Relaxed surfaces of Na4AuO (Cmcm)

Miller indices refer to the conventional cell with roughly a = 4.5 Å, b = 19.3 Å, c = 6.4 Å. A slab's termination, or an adsorbate's site, needn't be the most stable one. Unless it was free, the lattice is the bulk crystal's, which may come from another functional.

A (010) slab (4 Au, 16 Na and 4 O atoms), relaxed in r2SCAN+rVV10:
24
Lattice="4.4284 0 0 0 6.4804 0 0 0 30.5101" pbc="T T F"
Na 0 3.255 7.508
Na 0 6.466 7.508
Au 2.214 4.86 8.907
O 0 1.62 8.967
Na 2.214 1.62 9.236
Na 0 0.016 10.65
Na 0 3.224 10.65
Na 2.214 4.86 12.102
O 0 4.86 12.235
Au 2.214 1.62 12.358
Na 0 3.274 13.788
Na 0 6.447 13.788
Na 2.214 0.034 16.722
Na 2.214 3.206 16.722
Au 0 4.86 18.152
O 2.214 1.62 18.275
Na 0 1.62 18.408
Na 2.214 3.257 19.86
Na 2.214 6.464 19.86
Na 0 4.86 21.274
O 2.214 4.86 21.543
Au 0 1.62 21.604
Na 2.214 0.015 23.002
Na 2.214 3.226 23.002
